Relaxed crystal structures

LiV4O5F7 (P1), relaxed in r2SCAN+U:
{"group": "P1", "cell": {"a": 5.04, "b": 5.277, "c": 8.732, "alpha": 74.22, "beta": 89.17, "gamma": 61.04}, "sites": [["Li", "1a", 0.0113, -0.0053, 0.0034], ["V", "1a", 0.0665, 0.903, 0.356], ["V", "1a", 0.314, 0.3358, 0.0902], ["V", "1a", 0.6042, 0.8706, 0.8503], ["V", "1a", 0.8339, 0.4018, 0.5862], ["O", "1a", 0.0385, 0.1071, 0.4746], ["O", "1a", 0.1213, 0.14, 0.1635], ["O", "1a", 0.5573, 0.1445, 0.9685], ["O", "1a", 0.9721, 0.6299, 0.9159], ["O", "1a", 0.99, 0.6099, 0.5155], ["F", "1a", 0.0847, 0.6519, 0.2077], ["F", "1a", 0.119, 0.1346, 0.784], ["F", "1a", 0.4517, 0.6662, 0.0156], ["F", "1a", 0.4988, 0.6168, 0.4105], ["F", "1a", 0.5635, 0.6494, 0.7118], ["F", "1a", 0.6217, 0.1489, 0.6654], ["F", "1a", 0.6291, 0.1207, 0.2757]]}

LiTiF5 (C2/c), relaxed in r2SCAN+U:
{"group": "C2/c", "cell": {"a": 8.12, "b": 6.77, "c": 7.569, "beta": 118.72}, "sites": [["Li", "4e", 0, 0.4392, 0.25], ["Ti", "4a", 0, 0, 0], ["F", "4e", 0, 0.9295, 0.25], ["F", "8f", 0.0302, 0.262, 0.456], ["F", "8f", 0.2563, 0.0346, 0.1395]]}

Li2VOF4 (Cmcm), relaxed in r2SCAN+U:
{"group": "Cmcm", "cell": {"a": 3.559, "b": 9.997, "c": 10.034}, "sites": [["Li", "8f", 0, 0.1296, 0.0594], ["V", "4c", 0, 0.8154, 0.25], ["O", "4c", 0, 0.2916, 0.25], ["F", "8f", 0, 0.0523, 0.6175], ["F", "8f", 0, 0.3117, 0.5977]]}

CrOF (Pmn21), relaxed in r2SCAN+U:
{"group": "Pmn2_1", "cell": {"a": 9.024, "b": 4.57, "c": 4.595}, "sites": [["Cr", "2a", 0, 0.2432, 0.992], ["Cr", "4b", 0.1668, 0.7311, 0.4309], ["O", "2a", 0, 0.9371, 0.2642], ["O", "4b", 0.167, 0.4432, 0.1386], ["F", "2a", 0, 0.5372, 0.642], ["F", "4b", 0.1679, 0.0473, 0.7529]]}
